Relaxed structures from a DFT study of the reaction (O)2Zr(NEtMe)2* + H2O → (O)2Zr(NEtMe)(OH)* + HNEtMe (co-reactant's ligand exchange; following O-H* + Zr(NEtMe)4 → O-Zr(NEtMe)3* + HNEtMe and then O-H* + O-Zr(NEtMe)3* → (O)2Zr(NEtMe)2* + HNEtMe; the grafted Zr is bonded to four O of the surface) on hydroxylated monoclinic ZrO2(-111), with 4.5 bridging OH per nm²

They can include metastable forms and reference structures, such as a clean host or a free molecule. Learned potentials proposed many of the starting structures, and made any amorphous part.

A slab (C9H35N3O78Zr37), relaxed in r2SCAN+rVV10 with the first 45 atoms held:
162
Lattice="11.9703 0 0 -4.9808 11.1149 0 0 0 27.5" pbc="T T F"
H 0.136 2.003 6.001
H 6.455 5.707 6.001
H 0.808 9.414 6
H 7.439 2.711 6.131
H 1.79 6.416 6.131
H -3.862 10.115 6.135
O -0.314 2.757 6.399
O 6.005 6.461 6.4
O 0.357 10.167 6.4
O 7.946 3.331 6.665
O 2.297 7.037 6.664
O -3.355 10.739 6.665
O 10.665 0.424 7.316
O 5.014 4.129 7.315
O -0.636 7.834 7.316
O 4.149 0.677 7.63
O 8.146 0.699 7.563
Zr 9.684 2.355 7.648
O -1.501 4.382 7.631
O 2.496 4.404 7.561
Zr 4.033 6.059 7.648
O -3.155 8.109 7.562
O 4.819 8.087 7.63
Zr -1.617 9.764 7.647
Zr 3.741 2.632 8.046
Zr -1.91 6.337 8.046
Zr 4.411 10.042 8.046
Zr 6.226 0.108 8.101
Zr 0.575 3.813 8.1
Zr 6.894 7.518 8.101
O 1.751 2.014 8.175
O 8.07 5.719 8.178
O 2.42 9.424 8.178
Zr 0.501 0.4 8.405
Zr 6.821 4.106 8.405
Zr 1.17 7.811 8.405
O 5.89 2.14 8.743
O 0.24 5.845 8.743
O 6.559 9.55 8.743
O -0.659 2.231 9.026
O 5.661 5.936 9.027
O 0.01 9.641 9.027
O 8.57 3.07 9.241
O 2.919 6.775 9.241
O -2.731 10.48 9.241
O 3.784 2.985 9.993
O -1.848 6.718 10
O 4.462 10.419 9.976
O 6.669 0.198 10.307
O 1.036 3.89 10.34
O 7.359 7.592 10.316
O 0.251 0.315 10.542
O 6.565 4.022 10.542
O 0.912 7.725 10.547
Zr 5.556 2.029 10.838
Zr 6.236 9.434 10.839
Zr -0.106 5.751 10.887
O -1.399 4.17 11.03
O 4.921 7.879 11.037
O 4.246 0.459 11.082
Zr -0.278 2.331 11.167
Zr 6.045 6.041 11.158
Zr 2.971 7.257 11.245
Zr 0.396 9.746 11.175
Zr 8.622 3.562 11.251
Zr -2.682 10.937 11.287
O 9.733 1.743 11.384
O 4.074 5.425 11.382
O -1.549 9.136 11.434
Zr 8.427 0.174 11.558
Zr 2.771 3.86 11.593
Zr -2.843 7.555 11.611
O 1.784 1.827 11.928
O 8.118 5.586 11.89
O 2.458 9.291 11.855
O 7.292 1.998 12.098
O 1.655 5.705 12.13
O -3.999 9.388 12.085
O 4.558 2.917 12.433
O 5.227 10.389 12.391
O -1.08 6.604 12.502
O -0.241 2.772 13.2
O 6.067 6.419 13.169
O 0.444 10.179 13.218
O 8.962 3.632 13.38
O 3.324 7.371 13.379
O -2.372 10.99 13.553
O 8.09 0.045 13.658
O 2.414 3.737 13.687
O -3.146 7.472 13.727
Zr 7.816 5.476 14.011
Zr 2.2 9.177 13.994
Zr 1.493 1.746 14.054
Zr 7.796 2.088 14.302
Zr 2.107 5.784 14.308
O 0.93 7.588 14.338
Zr 5.22 10.654 14.345
Zr 4.591 3.271 14.366
O 6.596 3.882 14.366
O 6.326 8.827 14.422
Zr -3.665 9.41 14.366
O 0.258 0.139 14.511
Zr -1.051 6.961 14.555
O 5.845 1.49 14.802
O 9.826 1.519 14.759
Zr -1.362 3.525 14.783
O 4.166 5.202 14.755
Zr 4.951 7.251 14.751
Zr -0.568 11.043 14.831
O 0.188 5.187 14.862
O -2.342 5.407 15.047
O 3.321 1.763 15.081
O -1.475 9.043 15.118
O 3.957 9.201 15.152
O 6.738 6.424 15.722
O 1.203 10.02 15.729
O 0.379 2.607 15.778
O 8.672 3.096 16.045
O 3.101 6.846 16.014
H 7.232 7.177 16.099
H 0.874 3.292 16.241
H 1.763 10.595 16.259
H 8.211 3.844 16.441
H 2.709 7.64 16.393
O -3.783 8.951 16.375
H 0.72 8.216 16.911
H 1.803 0.534 16.981
H 1.021 6.487 17.11
N -1.028 7.035 17.103
H 6.109 1.476 17.212
H 8.466 5.8 17.208
N -1.169 10.959 17.192
H -1.087 4.935 17.294
Zr -2.093 8.934 17.263
C 0.375 7.313 17.426
H 2.929 1.778 17.474
C 2.69 0.719 17.594
C -1.433 5.83 17.84
C 9.052 5.726 18.122
H 0.611 10.262 18.066
C 5.64 1.295 18.181
C -0.099 11.085 18.202
H 4.974 2.135 18.388
H 0.537 7.434 18.508
H 6.672 8.645 18.473
H 7.055 10.361 18.508
H 2.416 0.532 18.641
H 8.829 4.765 18.592
H -0.895 5.81 18.799
H 8.729 6.52 18.8
H 6.417 1.295 18.948
C 6.893 9.483 19.135
H -0.543 10.956 19.2
N -2.637 8.958 19.284
H -0.618 8.507 19.729
H 6.02 9.668 19.763
C -3.873 9.191 20.011
C -1.587 8.623 20.226
H 7.876 8.312 20.642
H -3.726 10.026 20.719
H -1.795 7.679 20.755
H -1.459 9.402 20.994

A slab (C6H26N2O78Zr37), relaxed in r2SCAN+rVV10 with the first 45 atoms held:
149
Lattice="11.9703 0 0 -4.9808 11.1149 0 0 0 27.5" pbc="T T F"
H 0.136 2.003 6.001
H 6.455 5.707 6.001
H 0.808 9.414 6
H 7.439 2.711 6.131
H 1.79 6.416 6.131
H -3.862 10.115 6.135
O -0.314 2.757 6.399
O 6.005 6.461 6.4
O 0.357 10.167 6.4
O 7.946 3.331 6.665
O 2.297 7.037 6.664
O -3.355 10.739 6.665
O 10.665 0.424 7.316
O 5.014 4.129 7.315
O -0.636 7.834 7.316
O 4.149 0.677 7.63
O 8.146 0.699 7.563
Zr 9.684 2.355 7.648
O -1.501 4.382 7.631
O 2.496 4.404 7.561
Zr 4.033 6.059 7.648
O -3.155 8.109 7.562
O 4.819 8.087 7.63
Zr -1.617 9.764 7.647
Zr 3.741 2.632 8.046
Zr -1.91 6.337 8.046
Zr 4.411 10.042 8.046
Zr 6.226 0.108 8.101
Zr 0.575 3.813 8.1
Zr 6.894 7.518 8.101
O 1.751 2.014 8.175
O 8.07 5.719 8.178
O 2.42 9.424 8.178
Zr 0.501 0.4 8.405
Zr 6.821 4.106 8.405
Zr 1.17 7.811 8.405
O 5.89 2.14 8.743
O 0.24 5.845 8.743
O 6.559 9.55 8.743
O -0.659 2.231 9.026
O 5.661 5.936 9.027
O 0.01 9.641 9.027
O 8.57 3.07 9.241
O 2.919 6.775 9.241
O -2.731 10.48 9.241
O 3.782 2.972 9.994
O -1.853 6.726 10.001
O 4.467 10.426 9.975
O 6.667 0.192 10.314
O 1.032 3.903 10.335
O 7.358 7.588 10.315
O 0.241 0.316 10.542
O 6.563 4.02 10.543
O 0.91 7.727 10.542
Zr 5.556 2.031 10.844
Zr 6.237 9.43 10.84
Zr -0.114 5.76 10.89
O -1.404 4.176 11.028
O 4.925 7.867 11.029
O 4.255 0.453 11.125
Zr -0.276 2.342 11.165
Zr 6.052 6.041 11.166
Zr 2.982 7.225 11.219
Zr 0.389 9.744 11.173
Zr 8.62 3.564 11.255
Zr -2.701 10.945 11.286
O 9.741 1.738 11.395
O 4.082 5.413 11.372
O -1.547 9.149 11.444
Zr 8.439 0.183 11.555
Zr 2.764 3.859 11.593
Zr -2.848 7.562 11.627
O 2.489 9.263 11.814
O 1.769 1.851 11.904
O 8.114 5.582 11.886
O 7.3 1.998 12.095
O 1.654 5.72 12.131
O -4.001 9.389 12.065
O 4.547 2.907 12.436
O 5.2 10.331 12.411
O -1.071 6.635 12.502
O -0.253 2.803 13.2
O 6.066 6.433 13.187
O 0.541 10.135 13.264
O 8.961 3.64 13.383
O 3.346 7.348 13.367
O -2.416 11.046 13.511
O 8.083 0.024 13.656
O 2.415 3.749 13.672
O -3.215 7.452 13.727
Zr 2.291 9.118 13.879
Zr 1.464 1.77 14.049
Zr 7.827 5.471 14.016
Zr 7.78 2.088 14.312
Zr 2.108 5.78 14.332
O 0.213 0.148 14.37
Zr 4.58 3.266 14.373
O 6.585 3.873 14.355
Zr -3.658 9.432 14.397
Zr 5.212 10.657 14.364
O 0.986 7.655 14.481
Zr -1.048 6.987 14.565
O 6.322 8.824 14.587
O 5.84 1.463 14.731
Zr -0.634 11.101 14.702
O 9.807 1.518 14.758
Zr -1.368 3.54 14.791
O 0.201 5.196 14.814
O 4.173 5.193 14.751
Zr 4.964 7.228 14.787
O -1.513 9.021 14.87
O 3.269 1.798 15.11
O -2.334 5.423 15.058
O 3.899 9.18 15.16
O 0.348 2.568 15.755
O 6.737 6.348 15.764
O 8.661 3.123 16.033
O 3.119 6.797 16.04
H 7.232 7.049 16.213
H 0.855 3.013 16.439
H 8.191 3.868 16.425
H 2.707 7.582 16.415
O -3.582 9.406 16.408
O -0.474 10.652 16.606
H -0.618 4.581 17.047
N -1.017 7.191 16.995
Zr -1.782 9.261 17.145
H 0.793 8.276 17.182
H 9.218 6.081 17.327
H 0.984 6.54 17.401
C 0.312 7.382 17.598
C -1.783 6.227 17.808
C -1.097 4.875 17.984
H -1.809 4.105 18.282
H -0.305 4.914 18.734
H 0.244 7.513 18.687
H -1.969 6.654 18.806
H 7.31 9.429 18.814
H 7.847 7.753 18.923
N -1.937 9.434 19.212
H 0.037 10.181 19.188
C 7.692 8.671 19.498
C -0.755 9.926 19.899
C -2.991 9.133 20.16
H 6.932 8.463 20.251
H -0.974 10.835 20.477
H -0.35 9.183 20.605
H -3.203 10.025 20.772
H -2.645 8.363 20.872

A slab (C6H26N2O78Zr37), relaxed in r2SCAN+rVV10 with the first 45 atoms held:
149
Lattice="11.9703 0 0 -4.9808 11.1149 0 0 0 27.5" pbc="T T F"
H 0.136 2.003 6.001
H 6.455 5.707 6.001
H 0.808 9.414 6
H 7.439 2.711 6.131
H 1.79 6.416 6.131
H -3.862 10.115 6.135
O -0.314 2.757 6.399
O 6.005 6.461 6.4
O 0.357 10.167 6.4
O 7.946 3.331 6.665
O 2.297 7.037 6.664
O -3.355 10.739 6.665
O 10.665 0.424 7.316
O 5.014 4.129 7.315
O -0.636 7.834 7.316
O 4.149 0.677 7.63
O 8.146 0.699 7.563
Zr 9.684 2.355 7.648
O -1.501 4.382 7.631
O 2.496 4.404 7.561
Zr 4.033 6.059 7.648
O -3.155 8.109 7.562
O 4.819 8.087 7.63
Zr -1.617 9.764 7.647
Zr 3.741 2.632 8.046
Zr -1.91 6.337 8.046
Zr 4.411 10.042 8.046
Zr 6.226 0.108 8.101
Zr 0.575 3.813 8.1
Zr 6.894 7.518 8.101
O 1.751 2.014 8.175
O 8.07 5.719 8.178
O 2.42 9.424 8.178
Zr 0.501 0.4 8.405
Zr 6.821 4.106 8.405
Zr 1.17 7.811 8.405
O 5.89 2.14 8.743
O 0.24 5.845 8.743
O 6.559 9.55 8.743
O -0.659 2.231 9.026
O 5.661 5.936 9.027
O 0.01 9.641 9.027
O 8.57 3.07 9.241
O 2.919 6.775 9.241
O -2.731 10.48 9.241
O 3.782 2.972 9.994
O -1.853 6.726 10.001
O 4.467 10.426 9.975
O 6.667 0.192 10.314
O 1.032 3.903 10.335
O 7.358 7.588 10.315
O 0.241 0.316 10.542
O 6.563 4.02 10.543
O 0.91 7.727 10.542
Zr 5.556 2.031 10.844
Zr 6.238 9.429 10.841
Zr -0.115 5.76 10.89
O -1.404 4.176 11.028
O 4.925 7.867 11.029
O 4.255 0.453 11.126
Zr -0.275 2.342 11.165
Zr 6.052 6.041 11.165
Zr 2.982 7.224 11.219
Zr 0.39 9.744 11.171
Zr 8.62 3.564 11.255
Zr -2.701 10.945 11.287
O 9.742 1.738 11.394
O 4.082 5.413 11.372
O -1.546 9.149 11.444
Zr 8.44 0.183 11.555
Zr 2.763 3.859 11.593
Zr -2.849 7.563 11.629
O 2.49 9.262 11.813
O 1.769 1.851 11.905
O 8.114 5.583 11.886
O 7.3 1.997 12.094
O 1.654 5.72 12.131
O -4.001 9.389 12.065
O 4.546 2.907 12.435
O 5.202 10.332 12.413
O -1.071 6.636 12.504
O -0.253 2.803 13.199
O 6.067 6.435 13.186
O 0.543 10.135 13.261
O 8.961 3.639 13.382
O 3.346 7.348 13.367
O -2.418 11.045 13.511
O 8.083 0.023 13.657
O 2.415 3.75 13.673
O -3.215 7.453 13.729
Zr 2.292 9.118 13.879
Zr 7.827 5.471 14.015
Zr 1.463 1.769 14.051
Zr 7.779 2.087 14.311
Zr 2.109 5.781 14.333
O 0.215 0.148 14.381
Zr 4.58 3.267 14.372
O 6.585 3.874 14.354
Zr -3.656 9.431 14.407
Zr 5.214 10.657 14.366
O 0.986 7.655 14.482
Zr -1.047 6.986 14.566
O 6.324 8.824 14.591
O 5.839 1.464 14.726
Zr -0.633 11.101 14.693
O 9.808 1.518 14.757
Zr -1.369 3.539 14.79
O 0.202 5.197 14.818
O 4.173 5.193 14.752
Zr 4.964 7.228 14.787
O -1.51 9.022 14.868
O 3.27 1.798 15.109
O -2.334 5.422 15.057
O 3.9 9.18 15.159
O 0.349 2.573 15.758
O 6.737 6.348 15.764
O 8.661 3.122 16.031
O 3.121 6.797 16.04
H 7.235 7.05 16.205
H 0.861 3.05 16.416
H 8.191 3.866 16.425
H 2.709 7.581 16.416
O -3.572 9.392 16.416
O -0.46 10.65 16.596
N -1.017 7.191 16.999
H -0.685 4.557 17.075
Zr -1.76 9.267 17.148
H 0.81 8.242 17.192
H 9.196 6.11 17.32
H 0.973 6.501 17.393
C 0.315 7.352 17.6
C -1.808 6.246 17.81
C -1.147 4.886 18.009
H 10.101 4.137 18.332
H -0.345 4.927 18.748
H 0.252 7.475 18.691
H -1.999 6.681 18.803
H 8.07 8.552 18.903
H 4.954 0.234 19.059
N -2.015 9.455 19.204
H 0.736 9.794 19.382
C -3.284 8.959 19.711
C 0.109 10.577 19.817
H -3.868 9.759 20.189
C -1.225 10.02 20.28
H -3.144 8.165 20.46
H 0.653 11.006 20.659
H -1.798 10.82 20.777
H -1.056 9.254 21.057

A slab (C6H26N2O78Zr37), relaxed in r2SCAN+rVV10 with the first 45 atoms held:
149
Lattice="11.9703 0 0 -4.9808 11.1149 0 0 0 27.5" pbc="T T F"
H 0.136 2.003 6.001
H 6.455 5.707 6.001
H 0.808 9.414 6
H 7.439 2.711 6.131
H 1.79 6.416 6.131
H -3.862 10.115 6.135
O -0.314 2.757 6.399
O 6.005 6.461 6.4
O 0.357 10.167 6.4
O 7.946 3.331 6.665
O 2.297 7.037 6.664
O -3.355 10.739 6.665
O 10.665 0.424 7.316
O 5.014 4.129 7.315
O -0.636 7.834 7.316
O 4.149 0.677 7.63
O 8.146 0.699 7.563
Zr 9.684 2.355 7.648
O -1.501 4.382 7.631
O 2.496 4.404 7.561
Zr 4.033 6.059 7.648
O -3.155 8.109 7.562
O 4.819 8.087 7.63
Zr -1.617 9.764 7.647
Zr 3.741 2.632 8.046
Zr -1.91 6.337 8.046
Zr 4.411 10.042 8.046
Zr 6.226 0.108 8.101
Zr 0.575 3.813 8.1
Zr 6.894 7.518 8.101
O 1.751 2.014 8.175
O 8.07 5.719 8.178
O 2.42 9.424 8.178
Zr 0.501 0.4 8.405
Zr 6.821 4.106 8.405
Zr 1.17 7.811 8.405
O 5.89 2.14 8.743
O 0.24 5.845 8.743
O 6.559 9.55 8.743
O -0.659 2.231 9.026
O 5.661 5.936 9.027
O 0.01 9.641 9.027
O 8.57 3.07 9.241
O 2.919 6.775 9.241
O -2.731 10.48 9.241
O 3.782 2.972 9.994
O -1.853 6.726 10.001
O 4.467 10.426 9.975
O 6.667 0.192 10.314
O 1.032 3.903 10.335
O 7.358 7.588 10.315
O 0.241 0.316 10.542
O 6.563 4.02 10.543
O 0.91 7.727 10.542
Zr 5.556 2.031 10.844
Zr 6.237 9.43 10.84
Zr -0.114 5.76 10.889
O -1.404 4.176 11.029
O 4.925 7.866 11.03
O 4.255 0.453 11.127
Zr -0.275 2.342 11.165
Zr 6.052 6.041 11.166
Zr 2.982 7.224 11.219
Zr 0.389 9.744 11.172
Zr 8.62 3.564 11.255
Zr -2.701 10.945 11.287
O 9.741 1.739 11.393
O 4.082 5.413 11.371
O -1.546 9.149 11.444
Zr 8.44 0.183 11.555
Zr 2.764 3.858 11.594
Zr -2.849 7.562 11.628
O 2.49 9.262 11.814
O 1.769 1.851 11.905
O 8.114 5.582 11.886
O 7.3 1.998 12.095
O 1.654 5.719 12.131
O -4.002 9.389 12.066
O 4.547 2.908 12.436
O 5.202 10.334 12.412
O -1.071 6.635 12.503
O -0.253 2.802 13.199
O 6.065 6.431 13.187
O 0.543 10.134 13.262
O 8.96 3.64 13.382
O 3.345 7.348 13.367
O -2.419 11.046 13.512
O 8.083 0.023 13.657
O 2.415 3.749 13.673
O -3.217 7.45 13.726
Zr 2.291 9.118 13.879
Zr 7.826 5.471 14.016
Zr 1.463 1.769 14.051
Zr 7.78 2.088 14.312
Zr 2.109 5.78 14.333
O 0.215 0.147 14.385
Zr 4.58 3.266 14.373
O 6.586 3.874 14.358
Zr -3.659 9.429 14.402
Zr 5.212 10.656 14.365
O 0.986 7.654 14.483
Zr -1.046 6.983 14.564
O 6.32 8.823 14.583
O 5.84 1.465 14.726
Zr -0.632 11.102 14.696
O 9.807 1.518 14.758
Zr -1.369 3.538 14.79
O 0.201 5.195 14.816
O 4.173 5.193 14.753
Zr 4.963 7.227 14.787
O -1.513 9.022 14.861
O 3.27 1.798 15.11
O -2.334 5.423 15.059
O 3.899 9.18 15.16
O 0.349 2.572 15.759
O 6.738 6.352 15.763
O 8.665 3.122 16.033
O 3.118 6.797 16.041
H 7.235 7.056 16.204
H 0.86 3.048 16.419
H 8.196 3.867 16.427
H 2.705 7.581 16.415
O -3.584 9.374 16.413
O -0.457 10.646 16.596
N -1.012 7.189 16.997
H -0.667 4.56 17.086
Zr -1.767 9.256 17.13
H 0.798 8.272 17.187
H 9.208 6.099 17.323
H 0.983 6.541 17.437
C 0.31 7.386 17.613
C -1.799 6.245 17.815
C -1.127 4.892 18.021
H -1.843 4.139 18.353
H 0.23 7.537 18.699
H -0.323 4.943 18.757
H -1.995 6.688 18.804
H 8.153 8.467 19.179
N -1.997 9.482 19.174
H -4.383 10.872 19.294
H -0.098 10.299 19.51
C -3.24 9.126 19.841
C -1.01 10.06 20.063
C -4.114 10.325 20.2
H -1.353 10.992 20.53
H -3.024 8.538 20.748
H 6.938 10.001 20.694
H -0.742 9.367 20.876
H -3.598 11.01 20.875

A slab (C6H26N2O78Zr37), relaxed in r2SCAN+rVV10 with the first 45 atoms held:
149
Lattice="11.9703 0 0 -4.9808 11.1149 0 0 0 27.5" pbc="T T F"
H 0.136 2.003 6.001
H 6.455 5.707 6.001
H 0.808 9.414 6
H 7.439 2.71 6.131
H 1.79 6.416 6.131
H -3.862 10.115 6.135
O -0.314 2.757 6.399
O 6.005 6.461 6.4
O 0.357 10.167 6.4
O 7.946 3.331 6.665
O 2.297 7.037 6.664
O -3.355 10.739 6.665
O 10.665 0.424 7.316
O 5.014 4.129 7.315
O -0.636 7.834 7.316
O 4.15 0.677 7.63
O 8.146 0.699 7.563
Zr 9.684 2.355 7.648
O -1.501 4.382 7.631
O 2.496 4.404 7.561
Zr 4.033 6.059 7.648
O -3.154 8.109 7.562
O 4.819 8.087 7.63
Zr -1.617 9.764 7.648
Zr 3.741 2.632 8.046
Zr -1.91 6.337 8.046
Zr 4.411 10.042 8.046
Zr 6.226 0.108 8.101
Zr 0.575 3.813 8.1
Zr 6.894 7.518 8.101
O 1.75 2.014 8.175
O 8.07 5.719 8.178
O 2.42 9.424 8.178
Zr 0.501 0.4 8.405
Zr 6.821 4.106 8.405
Zr 1.17 7.811 8.405
O 5.89 2.14 8.743
O 0.24 5.845 8.743
O 6.559 9.55 8.743
O -0.659 2.231 9.026
O 5.661 5.936 9.027
O 0.01 9.641 9.027
O 8.57 3.07 9.241
O 2.919 6.775 9.241
O -2.731 10.48 9.24
O 3.789 3.019 9.986
O -1.855 6.708 9.996
O 4.475 10.403 9.991
O 6.683 0.194 10.306
O 1.029 3.903 10.335
O 7.362 7.607 10.329
O 0.252 0.305 10.549
O 6.559 4.021 10.546
O 0.911 7.724 10.545
Zr 5.559 2.036 10.838
Zr 6.231 9.429 10.837
Zr -0.107 5.749 10.895
O 4.244 0.472 11.009
O -1.406 4.164 11.047
O 4.912 7.878 11.034
Zr -0.281 2.335 11.167
Zr 6.04 6.051 11.166
Zr 0.401 9.742 11.153
Zr 8.616 3.54 11.26
Zr 2.962 7.259 11.264
Zr -2.663 10.981 11.257
O 9.736 1.715 11.386
O 4.085 5.435 11.417
O -1.568 9.153 11.426
Zr 8.429 0.151 11.577
Zr 2.762 3.871 11.592
Zr -2.806 7.525 11.616
O 1.773 1.876 11.892
O 8.096 5.569 11.895
O 2.466 9.284 11.859
O 7.29 1.977 12.095
O 1.643 5.713 12.141
O -3.988 9.385 12.132
O 4.515 2.878 12.434
O -1.076 6.63 12.483
O 5.267 10.324 12.451
O 0.443 10.205 13.146
O -0.257 2.734 13.207
O 6.076 6.538 13.187
O 8.961 3.595 13.383
O 3.229 7.364 13.429
O -2.35 11.106 13.442
O 8.107 0.04 13.667
O 2.411 3.751 13.703
O -3.174 7.426 13.748
Zr 7.797 5.446 14.014
Zr 2.182 9.23 14.036
Zr 1.502 1.782 14.051
Zr -3.565 9.453 14.185
Zr 7.771 2.062 14.318
O 6.563 3.873 14.262
Zr 4.562 3.273 14.365
Zr 2.085 5.801 14.361
Zr 5.287 10.645 14.403
O 0.325 0.132 14.497
Zr -1.154 6.894 14.645
O 0.131 5.146 14.748
O 4.173 5.224 14.71
O 0.887 7.647 14.678
O 5.814 1.535 14.763
O 9.841 1.478 14.801
Zr -1.375 3.494 14.79
Zr 4.954 7.237 14.793
O 6.522 8.857 14.832
Zr -0.575 11.077 14.765
O -1.612 9.142 14.962
O 9.553 5.335 15.101
O 4.017 9.157 15.099
O 3.288 1.772 15.159
O 1.157 10.079 15.602
O 0.367 2.596 15.785
O 6.671 6.248 15.764
O 8.61 3.056 16.043
O 3.109 6.766 16.076
H 0.865 3.212 16.331
H 7.205 6.852 16.292
H 8.168 3.822 16.428
H 2.663 7.457 16.597
O -0.986 7.201 16.655
Zr 0.142 8.742 16.775
H -2.884 9.856 16.95
N -0.948 10.673 17.11
H 2.128 0.502 17.231
H 5.755 0.685 17.447
C -2.365 10.663 17.477
H 4.255 1.574 17.679
H 2.488 10.256 17.739
H 1.016 5.693 17.825
C 4.747 0.606 17.863
N 1.632 8.375 18.179
H 3.648 9.023 18.24
C 2.634 9.411 18.413
H -2.52 10.475 18.545
C 0.952 6.065 18.851
H 2.925 6.904 18.911
H -0.09 6.335 19.029
C 1.887 7.24 19.061
C 4.836 0.364 19.367
H 2.596 9.779 19.447
H 1.221 5.255 19.531
H 0.27 10.488 19.573
H 5.49 1.107 19.827
H 3.863 0.435 19.854
H 1.826 7.579 20.107

A slab (C6H28N2O79Zr37), relaxed in r2SCAN+rVV10 with the first 45 atoms held:
152
Lattice="11.9703 0 0 -4.9808 11.1149 0 0 0 27.5" pbc="T T F"
H 0.136 2.003 6.001
H 6.455 5.707 6.001
H 0.808 9.414 6
H 7.439 2.71 6.131
H 1.79 6.416 6.131
H -3.862 10.115 6.135
O -0.314 2.757 6.399
O 6.005 6.461 6.4
O 0.357 10.167 6.4
O 7.946 3.331 6.665
O 2.297 7.037 6.664
O -3.355 10.739 6.665
O 10.665 0.424 7.316
O 5.014 4.129 7.315
O -0.636 7.834 7.316
O 4.15 0.677 7.63
O 8.146 0.699 7.563
Zr 9.684 2.355 7.648
O -1.501 4.382 7.631
O 2.496 4.404 7.561
Zr 4.033 6.059 7.648
O -3.154 8.109 7.562
O 4.819 8.087 7.63
Zr -1.617 9.764 7.648
Zr 3.741 2.632 8.046
Zr -1.91 6.337 8.046
Zr 4.411 10.042 8.046
Zr 6.226 0.108 8.101
Zr 0.575 3.813 8.1
Zr 6.894 7.518 8.101
O 1.75 2.014 8.175
O 8.07 5.719 8.178
O 2.42 9.424 8.178
Zr 0.501 0.4 8.405
Zr 6.821 4.106 8.405
Zr 1.17 7.811 8.405
O 5.89 2.14 8.743
O 0.24 5.845 8.743
O 6.559 9.55 8.743
O -0.659 2.231 9.026
O 5.661 5.936 9.027
O 0.01 9.641 9.027
O 8.57 3.07 9.241
O 2.919 6.775 9.241
O -2.731 10.48 9.24
O 3.796 3.021 9.985
O -1.859 6.712 9.987
O 4.47 10.391 9.995
O 6.684 0.187 10.316
O 1.023 3.884 10.32
O 7.355 7.611 10.324
O 0.253 0.303 10.547
O 6.559 4.02 10.543
O 0.916 7.731 10.541
Zr 6.228 9.429 10.838
Zr 5.557 2.04 10.851
Zr -0.111 5.75 10.888
O 4.247 0.477 11.021
O -1.403 4.163 11.066
O 4.913 7.875 11.065
Zr -0.279 2.328 11.167
Zr 6.05 6.047 11.156
Zr 0.404 9.738 11.158
Zr 8.618 3.538 11.254
Zr 2.961 7.243 11.279
Zr -2.662 10.983 11.253
O 9.727 1.712 11.373
O 4.096 5.435 11.434
O -1.569 9.167 11.415
Zr 8.429 0.15 11.583
Zr 2.762 3.869 11.572
Zr -2.804 7.536 11.606
O 1.783 1.873 11.895
O 8.109 5.571 11.876
O 2.474 9.262 11.883
O 7.289 1.979 12.098
O 1.643 5.703 12.081
O -3.987 9.392 12.135
O 4.522 2.901 12.448
O -1.073 6.682 12.455
O 5.274 10.337 12.455
O -0.274 2.664 13.202
O 6.098 6.524 13.18
O 0.439 10.193 13.156
O 8.955 3.596 13.382
O 3.214 7.324 13.527
O -2.345 11.095 13.457
O 8.1 0.043 13.669
O 2.42 3.758 13.677
O -3.17 7.428 13.736
Zr 7.815 5.436 14.002
Zr 2.179 9.211 14.044
Zr 1.491 1.782 14.057
O 6.543 3.885 14.236
Zr -3.546 9.455 14.19
Zr 7.751 2.062 14.318
Zr 4.541 3.335 14.387
Zr 2.003 5.722 14.374
Zr 5.286 10.66 14.405
O 0.337 0.131 14.544
O -0.005 5.12 14.493
Zr -1.17 6.881 14.625
O 0.909 7.63 14.703
O 9.833 1.476 14.816
O 5.797 1.562 14.778
Zr -1.389 3.499 14.778
Zr 5.041 7.268 14.771
O 6.53 8.859 14.805
Zr -0.568 11.107 14.764
O 4.111 5.295 14.875
O -1.606 9.114 15
O 3.291 1.802 15.139
O 9.524 5.345 15.135
O 4.022 9.163 15.098
O 1.164 10.081 15.615
O 6.732 6.235 15.724
O 0.407 2.706 15.76
O 8.575 3.058 16.035
H 0.94 3.385 16.202
H 8.133 3.824 16.419
O 1.958 5.507 16.437
H 7.236 6.728 16.377
O -0.852 7.085 16.649
H 1.112 5.793 16.814
H 3.296 6.396 16.833
O 4.025 7.092 16.831
Zr 0.11 8.76 16.754
H -2.962 9.978 16.833
H 3.589 7.906 17.118
N -0.994 10.702 17.069
H 2.118 0.6 17.217
C -2.416 10.73 17.412
H 5.754 0.594 17.532
H 4.313 1.603 17.596
C 4.71 0.609 17.854
H 2.617 10.202 17.854
N 1.387 8.583 18.374
H -2.597 10.483 18.463
C 2.456 9.516 18.69
H 2.394 6.004 18.927
H 3.411 9.013 18.898
H 0.184 7.111 19.223
C 4.638 0.424 19.366
C 1.1 7.659 19.471
H 2.223 10.115 19.583
H -0.081 10.513 19.64
H 3.646 0.644 19.761
C 2.203 6.653 19.783
H 5.343 1.099 19.856
H 3.138 7.144 20.058
H 0.881 8.242 20.381
H 1.904 6.025 20.625
